Relaxed structures from a DFT study of O on N's site next to a vacancy of B in BN (F-43m)

They can include metastable forms and reference structures, such as a clean host or a free molecule. Learned potentials proposed many of the starting structures, and made any amorphous part.

A periodic cell (B127N127O, net moment 2 μB), relaxed in HSE06:
255
Lattice="-7.1926 7.1926 7.1926 7.1926 -7.1926 7.1926 7.1926 7.1926 -7.1926" pbc="T T T"
B 7.192 5.395 -5.394
B 5.394 7.194 -5.393
N 8.09 4.496 -4.495
N 6.292 6.295 -4.494
N 4.496 8.094 -4.495
B 3.594 3.599 -3.595
B 7.189 3.598 -3.596
B 5.392 5.396 -3.595
B 8.989 5.394 -3.597
B 3.595 7.195 -3.595
N 4.493 2.7 -2.695
N 8.09 2.702 -2.693
N 2.696 4.497 -2.696
N 6.291 4.498 -2.695
N 9.888 4.495 -2.698
N 4.494 6.295 -2.696
N 8.089 6.294 -2.696
N 2.697 8.093 -2.697
B 3.596 1.801 -1.796
B 7.192 1.799 -1.8
B 1.798 3.598 -1.798
B 5.393 3.598 -1.796
B 8.99 3.597 -1.799
B 3.593 5.398 -1.796
B 7.19 5.395 -1.796
B 1.795 7.196 -1.796
B 5.393 7.193 -1.798
B 3.596 8.994 -1.799
N 0.899 0.901 -0.898
N 4.495 0.9 -0.898
N 11.688 0.898 -0.899
N 2.697 2.702 -0.894
N 6.292 2.698 -0.898
N 9.889 2.693 -0.903
N 4.492 4.498 -0.895
N 8.091 4.496 -0.898
N 2.694 6.296 -0.898
N 6.289 6.294 -0.894
N 4.498 8.093 -0.903
N 2.697 9.902 -0.91
N 0.899 11.691 -0.9
B 0.002 0.001 0.003
B 3.596 0 0
B 10.789 0 0.001
B 1.798 1.801 0.002
B 5.394 1.798 0
B 8.991 1.797 -0.002
B -0.001 3.599 0
B 3.596 3.602 0.005
B 7.192 3.597 0
B 10.788 3.595 -0.002
B 1.798 5.414 0.01
B 5.389 5.394 0.005
B 0 7.2 0.001
B 3.577 7.192 0.01
B 7.19 7.192 0.002
B 1.791 8.991 0.001
B 5.392 8.992 0
B 0 10.79 0
N 0.821 6.24 0.822
N 2.75 8.169 0.822
N 0.899 -0.898 0.9
N 4.496 -0.899 0.898
N 8.091 -0.899 0.899
N 11.688 -0.898 0.9
N -0.899 0.901 0.9
N 2.697 0.9 0.9
N 6.294 0.899 0.898
N 9.89 0.899 0.899
N 0.9 2.702 0.901
N 4.495 2.698 0.901
N 8.092 2.697 0.898
N 2.697 4.51 0.917
N 6.293 4.495 0.901
N 4.481 6.294 0.917
N 6.289 8.09 0.901
N 0.895 9.895 0.896
N -0.901 11.691 0.9
B 7.192 -1.798 1.798
B 10.787 -1.796 1.8
B 1.798 0 1.799
B 5.394 0 1.797
B 8.99 0 1.799
B 0.001 1.801 1.799
B 3.596 1.797 1.799
B 7.194 1.796 1.798
B 10.789 1.799 1.798
B -1.799 3.598 1.798
B 1.8 3.6 1.801
B 5.401 3.59 1.8
B 8.991 3.596 1.797
B 0.009 5.414 1.799
B 3.611 5.38 1.812
B 7.193 5.394 1.799
B -1.797 7.196 1.796
B 5.391 7.191 1.801
B 0 8.991 1.792
B 3.577 8.982 1.799
B 1.795 10.787 1.796
N 4.494 -2.698 2.697
N 8.09 -2.698 2.698
N 11.684 -2.693 2.698
N 2.696 -0.899 2.697
N 6.292 -0.899 2.697
N 9.888 -0.898 2.698
N 0.899 0.9 2.698
N 4.495 0.899 2.697
N 8.092 0.899 2.697
N -0.895 2.702 2.698
N 2.698 2.697 2.699
N 6.296 2.694 2.697
N 9.89 2.698 2.697
N -2.697 4.497 2.697
N 0.916 4.51 2.698
N 4.506 4.484 2.702
N 8.092 4.496 2.697
N -0.899 6.296 2.695
N 6.294 6.292 2.699
N -2.698 8.093 2.697
N 4.481 8.075 2.698
N -0.911 9.902 2.698
N 2.694 9.889 2.695
O 2.787 6.204 2.788
N 0.822 8.169 2.751
B 7.19 -3.598 3.597
B 5.392 -1.799 3.595
B 8.989 -1.797 3.598
B -0.001 0 3.597
B 3.594 -0.001 3.595
B 7.192 0 3.597
B -1.797 1.801 3.597
B 1.798 1.797 3.597
B 5.396 1.796 3.596
B 8.991 1.799 3.597
B -3.596 3.599 3.595
B 0.004 3.602 3.597
B 3.601 3.587 3.602
B 7.195 3.595 3.596
B -1.796 5.398 3.594
B 1.811 5.38 3.612
B 5.403 5.39 3.602
B -3.596 7.195 3.596
B 0.009 7.193 3.578
B 3.611 7.18 3.612
B -1.8 8.994 3.597
B 1.798 8.981 3.578
B 5.389 8.986 3.597
B 3.593 10.787 3.594
N 8.091 -4.496 4.496
N 6.291 -2.699 4.494
N 4.491 -0.899 4.492
N 8.09 -0.899 4.496
N -0.899 0.9 4.496
N 2.696 0.899 4.496
N 6.292 0.899 4.494
N -2.696 2.7 4.494
N 0.9 2.698 4.496
N 4.497 2.694 4.498
N 8.092 2.699 4.494
N -0.896 4.498 4.493
N 2.701 4.484 4.507
N 6.297 4.494 4.498
N -2.697 6.295 4.494
N 0.916 6.294 4.482
N 4.506 6.29 4.507
N -4.496 8.094 4.497
N -0.904 8.093 4.499
N 2.697 8.075 4.482
N 6.293 8.091 4.496
N 4.492 9.886 4.493
B 7.192 -5.393 5.395
B 5.393 -3.597 5.394
B 3.594 -1.799 5.393
B 7.189 -1.798 5.394
B 1.796 -0.001 5.395
B 5.39 0 5.391
B -0.001 1.798 5.395
B 3.595 1.796 5.397
B 7.192 1.798 5.394
B -1.797 3.598 5.394
B 1.799 3.59 5.401
B 5.396 3.594 5.397
B 8.99 3.601 5.391
B -3.596 5.396 5.393
B 0.004 5.394 5.39
B 3.601 5.39 5.404
B 7.195 5.395 5.397
B -5.394 7.194 5.395
B -1.799 7.193 5.394
B 1.8 7.191 5.391
B 5.401 7.192 5.401
B 3.596 8.986 5.39
N 6.292 -4.496 6.293
N 4.493 -2.699 6.292
N 8.09 -2.7 6.29
N 2.696 -0.899 6.293
N 6.281 -0.899 6.282
N 0.897 0.899 6.295
N 4.493 0.899 6.293
N 8.088 0.903 6.29
N -0.899 2.698 6.293
N 2.696 2.694 6.297
N 6.293 2.698 6.293
N -2.696 4.498 6.292
N 0.9 4.496 6.293
N 4.497 4.494 6.298
N -4.495 6.295 6.293
N -0.895 6.294 6.29
N 2.698 6.292 6.295
N 6.296 6.295 6.297
N 0.901 8.09 6.29
B 5.394 -5.394 7.193
B 1.798 -1.798 7.193
B 5.393 -1.798 7.19
B 3.596 0 7.193
B 1.797 1.796 7.195
B 5.393 1.798 7.193
B -3.597 3.598 7.19
B -0.001 3.597 7.193
B 3.595 3.595 7.196
B -5.395 5.395 7.193
B -1.797 5.395 7.191
B 1.798 5.394 7.194
B 5.396 5.395 7.196
B 0.001 7.193 7.191
N 4.495 -4.496 8.092
N 2.697 -2.698 8.09
N 6.289 -2.7 8.091
N 0.898 -0.899 8.092
N 4.495 -0.899 8.091
N 2.696 0.899 8.093
N 6.289 0.903 8.089
N -2.694 2.702 8.091
N 0.897 2.697 8.093
N 4.493 2.699 8.092
N -4.496 4.496 8.091
N -0.899 4.496 8.092
N 2.696 4.496 8.093
B 3.597 -1.797 8.99
B 1.798 0 8.991
B -0.003 1.797 8.992
B 3.596 1.799 8.992
B -1.8 3.597 8.991
B 1.796 3.596 8.992
B 5.39 3.601 8.991
B -3.598 5.394 8.99
N 2.697 -0.898 9.889
N 0.898 0.899 9.89
N -0.904 2.693 9.89
N 2.696 2.698 9.891
B 1.799 -1.796 10.788
B 0.001 0 10.79
B 1.798 1.799 10.79
N 2.697 -2.693 11.685
N 0.899 -0.898 11.688

A periodic cell (B127N127O, charge -1, net moment 1 μB), relaxed in HSE06:
255
Lattice="-7.1926 7.1926 7.1926 7.1926 -7.1926 7.1926 7.1926 7.1926 -7.1926" pbc="T T T"
B 5.396 7.19 -5.394
N 6.294 6.288 -4.496
N 4.496 8.091 -4.495
B 3.592 3.597 -3.591
B 5.392 5.392 -3.594
B 8.99 5.386 -3.602
B 3.594 7.194 -3.594
B 7.192 7.19 -3.598
N 4.482 2.7 -2.684
N 8.09 2.694 -2.693
N 2.692 4.5 -2.692
N 6.29 4.5 -2.69
N 9.885 4.49 -2.703
N 4.493 6.296 -2.695
N 8.089 6.288 -2.703
N 2.697 8.095 -2.696
B 3.591 1.8 -1.793
B 1.792 3.602 -1.792
B 5.389 3.597 -1.794
B 8.985 3.588 -1.802
B 3.59 5.4 -1.792
B 7.191 5.393 -1.797
B 1.791 7.203 -1.786
B 5.392 7.194 -1.796
B 3.601 8.994 -1.803
N 0.898 0.9 -0.898
N 4.494 0.901 -0.897
N 8.092 0.898 -0.897
N 11.694 0.897 -0.892
N 2.692 2.7 -0.894
N 6.29 2.699 -0.896
N 9.889 2.695 -0.898
N 0.895 4.5 -0.895
N 4.49 4.5 -0.894
N 8.088 4.494 -0.899
N 2.691 6.302 -0.893
N 6.291 6.295 -0.898
N 0.896 8.113 -0.886
N 4.494 8.095 -0.899
N 2.709 9.896 -0.911
B 0 0 0.001
B 3.598 0.004 -0.001
B 7.194 0.001 -0.002
B 1.795 1.802 0.003
B 5.392 1.8 0.001
B 8.989 1.796 -0.003
B 3.59 3.602 0.006
B 7.189 3.596 -0.001
B 10.785 3.595 -0.003
B 1.784 5.411 0.014
B 5.389 5.399 0.003
B 8.988 5.392 -0.003
B -0.035 7.229 0.041
B 3.584 7.203 0.007
B 1.806 9.001 -0.008
O 0.991 9.987 0.807
N 4.498 -0.895 0.899
N 8.092 -0.899 0.901
N -0.898 0.898 0.901
N 2.696 0.9 0.9
N 6.293 0.901 0.9
N 9.891 0.897 0.9
N 0.897 2.699 0.901
N 4.493 2.699 0.901
N 8.089 2.696 0.899
N 2.693 4.5 0.903
N 6.291 4.498 0.9
N 9.883 4.49 0.897
N 0.889 6.305 0.909
N 4.49 6.3 0.901
N 8.09 6.294 0.898
N 2.684 8.113 0.902
N -0.883 11.672 0.899
B 3.602 -1.794 1.796
B 7.193 -1.796 1.8
B 10.787 -1.8 1.8
B 1.797 0 1.798
B 5.396 0.003 1.799
B 8.99 0.001 1.799
B -0.001 1.8 1.799
B 3.595 1.8 1.801
B 7.192 1.799 1.798
B 10.79 1.798 1.797
B 1.795 3.603 1.802
B 5.393 3.597 1.801
B 8.989 3.596 1.795
B -0.003 5.412 1.801
B 3.591 5.399 1.807
B 7.191 5.396 1.798
B 1.756 7.229 1.833
B 5.389 7.196 1.8
B 3.588 8.993 1.797
B 1.813 10.794 1.786
B 0.002 12.579 1.796
N 8.09 -2.695 2.7
N 11.681 -2.692 2.7
N 2.695 -0.901 2.694
N 6.293 -0.898 2.698
N 9.888 -0.897 2.699
N 0.897 0.898 2.696
N 4.495 0.899 2.698
N 8.092 0.9 2.698
N -0.899 2.698 2.696
N 2.697 2.698 2.699
N 6.294 2.697 2.698
N 9.891 2.698 2.696
N 0.9 4.497 2.7
N 4.499 4.493 2.7
N 8.091 4.497 2.696
N -0.896 6.3 2.694
N 2.709 6.284 2.703
N 6.292 6.295 2.698
N 4.493 8.093 2.697
N 2.688 9.889 2.682
N 0.899 11.672 2.681
N 0.957 8.045 2.778
N -0.99 9.962 2.788
B 7.19 -3.595 3.597
B 5.392 -1.799 3.596
B 8.987 -1.793 3.602
B 3.594 -0.002 3.596
B 7.191 0.003 3.601
B -1.796 1.8 3.594
B 1.796 1.798 3.596
B 5.396 1.798 3.601
B 8.991 1.8 3.596
B -3.591 3.601 3.591
B 0.002 3.602 3.595
B 3.599 3.596 3.601
B 7.194 3.597 3.596
B -1.788 5.408 3.586
B 1.8 5.399 3.602
B 5.394 5.393 3.599
B 0.027 7.22 3.574
B 3.592 7.19 3.602
B -1.797 8.976 3.595
B 1.774 8.957 3.581
B 5.39 8.99 3.595
B 0.007 10.767 3.593
B 3.588 10.783 3.589
N 8.089 -4.493 4.498
N 6.291 -2.7 4.492
N 4.49 -0.903 4.49
N 8.089 -0.893 4.5
N -0.899 0.898 4.494
N 2.69 0.897 4.489
N 6.294 0.901 4.498
N -2.693 2.699 4.491
N 0.899 2.697 4.496
N 4.499 2.695 4.498
N 8.095 2.7 4.492
N -0.897 4.497 4.495
N 2.702 4.49 4.501
N 6.296 4.495 4.496
N -2.695 6.297 4.493
N 0.903 6.277 4.516
N 4.501 6.29 4.501
N -4.498 8.094 4.497
N -0.901 8.093 4.501
N 2.717 8.09 4.517
N 4.492 9.888 4.492
B 7.19 -5.392 5.396
B 5.389 -3.597 5.392
B 3.592 -1.802 5.391
B 7.184 -1.794 5.399
B 1.796 -0.004 5.391
B 5.389 -0.003 5.399
B 0.001 1.798 5.394
B 3.593 1.791 5.393
B 7.194 1.801 5.402
B -1.793 3.601 5.389
B 1.801 3.595 5.398
B 5.402 3.591 5.402
B 8.997 3.601 5.385
B -3.591 5.4 5.388
B 0.007 5.394 5.395
B 3.6 5.39 5.399
B 7.195 5.399 5.388
B -1.792 7.197 5.39
B 1.802 7.188 5.393
B 5.395 7.191 5.397
B -0.003 8.989 5.389
B 3.597 8.984 5.397
N 6.291 -4.495 6.294
N 4.489 -2.702 6.289
N 2.689 -0.904 6.288
N 6.288 -0.908 6.281
N 0.898 0.897 6.292
N 4.474 0.897 6.273
N -0.898 2.698 6.292
N 2.696 2.695 6.295
N 6.309 2.697 6.302
N -2.692 4.5 6.29
N 0.9 4.49 6.3
N 4.5 4.49 6.298
N 8.096 4.507 6.281
N -4.493 6.298 6.291
N -0.898 6.294 6.296
N 2.703 6.289 6.301
N 6.296 6.292 6.295
B 5.395 -5.394 7.194
B 7.188 -3.59 7.195
B 5.389 -1.793 7.19
B -0.001 0.001 7.193
B 3.597 -0.005 7.188
B -1.798 1.8 7.192
B 1.801 1.796 7.194
B 5.409 1.765 7.217
B -3.587 3.601 7.187
B 0.002 3.596 7.194
B 3.6 3.588 7.198
B 7.204 3.602 7.178
B -5.389 5.401 7.187
B -1.794 5.398 7.191
B 1.8 5.392 7.195
B 5.4 5.386 7.193
B 3.6 7.189 7.194
N 6.212 0.853 8.033
N 4.495 -4.496 8.092
N 6.29 -2.696 8.091
N 4.475 -0.915 8.087
N -0.9 0.9 8.092
N 2.695 0.898 8.091
N -2.694 2.7 8.089
N 0.899 2.696 8.094
N 4.491 2.694 8.093
N -4.483 4.507 8.087
N -0.898 4.497 8.092
N 2.697 4.494 8.095
N -6.293 6.293 8.091
N 4.501 6.288 8.094
B 5.395 -3.591 8.988
B 3.595 -1.798 8.983
B 1.8 0.001 8.989
B 5.417 0.027 8.963
B -0.001 1.799 8.991
B 3.602 1.796 8.993
B -1.798 3.597 8.989
B 1.798 3.596 8.994
B 5.398 3.574 8.984
N 4.496 -2.696 9.887
N 2.695 -0.898 9.888
N 0.898 0.901 9.89
N 4.49 0.9 9.891
N -0.9 2.697 9.889
N 2.694 2.699 9.894
N -2.698 4.495 9.887
B 1.8 -1.794 10.784
B -0.001 0.003 10.788
B 3.601 0.004 10.783
B 1.797 1.8 10.791
N 2.701 -2.693 11.683
N 0.899 -0.895 11.685
N -0.9 0.899 11.689
B 1.799 0.004 12.585

A periodic cell (B127N127O, charge -2), relaxed in HSE06:
255
Lattice="-7.1926 7.1926 7.1926 7.1926 -7.1926 7.1926 7.1926 7.1926 -7.1926" pbc="T T T"
B 5.396 7.187 -5.392
N 6.293 6.291 -4.495
N 4.495 8.092 -4.495
B 3.598 3.602 -3.588
B 5.387 5.389 -3.589
B 8.981 5.381 -3.606
B 3.592 7.195 -3.592
B 7.19 7.187 -3.599
N 4.472 2.705 -2.674
N 2.687 4.504 -2.688
N 6.287 4.518 -2.675
N 9.882 4.488 -2.706
N 4.488 6.303 -2.69
N 8.087 6.289 -2.703
N 2.695 8.097 -2.695
B 3.596 1.81 -1.798
B 1.793 3.603 -1.791
B 5.386 3.602 -1.8
B 8.975 3.581 -1.812
B 3.587 5.402 -1.789
B 7.181 5.393 -1.797
B 1.788 7.203 -1.784
B 5.39 7.195 -1.794
B 3.6 8.996 -1.802
N 0.899 0.901 -0.9
N 4.496 0.903 -0.899
N 8.093 0.895 -0.897
N 11.695 0.896 -0.892
N 2.688 2.701 -0.89
N 6.289 2.7 -0.897
N 9.886 2.692 -0.9
N 4.486 4.504 -0.889
N 8.086 4.493 -0.9
N 2.689 6.303 -0.891
N 6.29 6.301 -0.892
N 0.897 8.11 -0.888
N 4.493 8.097 -0.897
N 2.709 9.896 -0.911
B 0.002 0 0
B 3.602 0.007 -0.005
B 1.796 1.803 0.002
B 5.395 1.802 -0.004
B 8.988 1.793 -0.005
B 12.588 1.796 0.001
B 3.589 3.603 0.005
B 7.187 3.595 -0.005
B 10.782 3.592 -0.006
B 1.782 5.409 0.016
B 5.387 5.4 0.004
B 8.985 5.388 -0.006
B -0.041 7.22 0.039
B 3.582 7.203 0.009
B 7.19 7.194 0.001
B 1.801 9 -0.003
B 0.008 10.793 -0.003
O 0.994 9.986 0.804
N 0.902 -0.896 0.896
N 4.499 -0.895 0.897
N 8.093 -0.9 0.902
N 11.693 -0.903 0.904
N -0.897 0.899 0.901
N 2.698 0.901 0.899
N 6.294 0.9 0.9
N 9.891 0.897 0.901
N 0.896 2.698 0.902
N 4.494 2.699 0.902
N 8.089 2.695 0.899
N 11.687 2.695 0.898
N 2.694 4.497 0.905
N 6.291 4.497 0.901
N 9.881 4.487 0.896
N 0.892 6.295 0.906
N 4.49 6.299 0.904
N 8.089 6.293 0.898
N 2.686 8.11 0.901
N -0.882 11.677 0.901
B 3.6 -1.794 1.794
B 7.194 -1.797 1.8
B 10.788 -1.799 1.81
B 1.798 0 1.796
B 5.396 0.003 1.798
B 8.989 0.001 1.801
B -0.001 1.799 1.799
B 3.597 1.8 1.8
B 7.192 1.798 1.798
B 10.789 1.797 1.797
B 1.796 3.602 1.803
B 5.395 3.596 1.801
B 8.988 3.594 1.794
B -0.003 5.412 1.801
B 3.594 5.394 1.81
B 7.191 5.395 1.797
B -1.765 7.227 1.766
B 1.759 7.22 1.838
B 5.388 7.195 1.801
B 3.584 8.993 1.797
B -1.771 10.75 1.838
B 1.801 10.793 1.79
B 0.001 12.575 1.797
N 8.09 -2.695 2.7
N 11.666 -2.674 2.704
N 2.695 -0.901 2.693
N 6.293 -0.898 2.698
N 9.882 -0.891 2.701
N 0.897 0.898 2.695
N 4.495 0.899 2.698
N 8.09 0.901 2.698
N -0.899 2.697 2.697
N 2.698 2.696 2.7
N 6.295 2.696 2.698
N 9.89 2.698 2.696
N 0.901 4.493 2.701
N 4.503 4.488 2.701
N 8.091 4.496 2.696
N -0.894 6.295 2.692
N 2.719 6.272 2.704
N 6.293 6.294 2.698
N 4.492 8.092 2.697
N 2.686 9.888 2.68
N 0.897 11.677 2.68
N 0.974 8.021 2.769
N -0.971 9.965 2.768
B 7.19 -3.597 3.596
B 5.39 -1.802 3.595
B 8.987 -1.792 3.604
B 3.592 -0.004 3.595
B 7.19 0.003 3.603
B -1.796 1.799 3.594
B 1.797 1.796 3.596
B 5.396 1.796 3.603
B 8.99 1.801 3.597
B -3.591 3.602 3.59
B 0.003 3.601 3.596
B 3.602 3.593 3.604
B 7.195 3.597 3.597
B -1.785 5.411 3.583
B 1.803 5.397 3.604
B 5.396 5.391 3.601
B -3.581 7.206 3.583
B 0.032 7.227 3.563
B 3.59 7.186 3.603
B -1.765 9.024 3.563
B 1.759 8.951 3.569
B 5.388 8.989 3.594
B -0.04 10.75 3.569
B 3.582 10.78 3.586
N 8.089 -4.494 4.497
N 6.29 -2.704 4.488
N 4.488 -0.906 4.487
N 8.087 -0.893 4.5
N -0.9 0.899 4.495
N 2.69 0.896 4.488
N 6.293 0.9 4.498
N -2.693 2.699 4.491
N 0.9 2.695 4.497
N 4.5 2.693 4.5
N 8.095 2.701 4.493
N -4.49 4.501 4.489
N -0.896 4.496 4.495
N 2.705 4.486 4.504
N 6.298 4.494 4.497
N -2.692 6.3 4.49
N 0.907 6.271 4.518
N 4.504 6.287 4.503
N -4.496 8.096 4.495
N -0.894 8.097 4.494
N 2.719 8.085 4.518
N 0.892 9.883 4.494
N 4.49 9.886 4.49
B 7.191 -5.393 5.394
B 5.387 -3.6 5.389
B 3.587 -1.806 5.387
B 7.181 -1.798 5.396
B 1.794 -0.007 5.389
B 5.387 -0.006 5.4
B 0.001 1.797 5.394
B 3.595 1.787 5.396
B 7.194 1.8 5.407
B -1.792 3.602 5.389
B 1.804 3.592 5.401
B 5.404 3.587 5.409
B 8.996 3.603 5.387
B -3.587 5.404 5.385
B 0.011 5.394 5.395
B 3.603 5.386 5.403
B 7.197 5.399 5.391
B -5.39 7.199 5.389
B -1.785 7.206 5.379
B 1.803 7.185 5.392
B 5.396 7.189 5.398
B -0.003 8.989 5.378
B 3.594 8.98 5.395
N 6.291 -4.497 6.292
N 4.486 -2.707 6.285
N 8.086 -2.696 6.297
N 2.687 -0.907 6.285
N 6.287 -0.921 6.271
N 0.897 0.897 6.292
N 4.473 0.893 6.271
N -0.898 2.698 6.293
N 2.698 2.692 6.297
N 6.311 2.695 6.305
N -2.691 4.501 6.288
N 0.902 4.487 6.302
N 4.504 4.488 6.302
N 8.097 4.508 6.282
N -4.49 6.3 6.288
N -0.896 6.295 6.294
N 2.705 6.285 6.304
N 6.298 6.292 6.295
B 7.187 -3.591 7.195
B 5.386 -1.795 7.187
B 3.598 -0.007 7.187
B -1.799 1.801 7.193
B 1.803 1.793 7.195
B 5.421 1.758 7.232
B -3.589 3.603 7.187
B 0.004 3.594 7.195
B 3.61 3.581 7.208
B -5.389 5.402 7.187
B -1.792 5.4 7.188
B 1.804 5.388 7.198
B 5.404 5.381 7.202
B 0.003 7.193 7.188
B 3.602 7.186 7.196
N 6.222 0.828 8.017
N 6.289 -2.699 8.09
N 4.472 -0.921 8.084
N -0.9 0.901 8.093
N 2.695 0.895 8.09
N -2.695 2.701 8.088
N 0.899 2.695 8.095
N 4.496 2.691 8.099
N -4.484 4.508 8.086
N -0.898 4.496 8.092
N 2.698 4.493 8.098
B 5.395 -3.591 8.988
B 3.596 -1.798 8.98
B 1.802 0.001 8.988
B 0 1.798 8.991
B 3.613 1.796 8.993
B -1.799 3.597 8.989
B 1.803 3.595 8.996
N 4.496 -2.697 9.886
N 2.697 -0.898 9.886
N 0.898 0.9 9.889
N 4.497 0.905 9.885
N -0.9 2.696 9.888
N 2.695 2.7 9.894
N -2.699 4.494 9.885
B 1.803 -1.792 10.783
B 0 0.003 10.787
B 1.802 1.802 10.789
N 0.901 -0.895 11.684
N -0.9 0.899 11.688
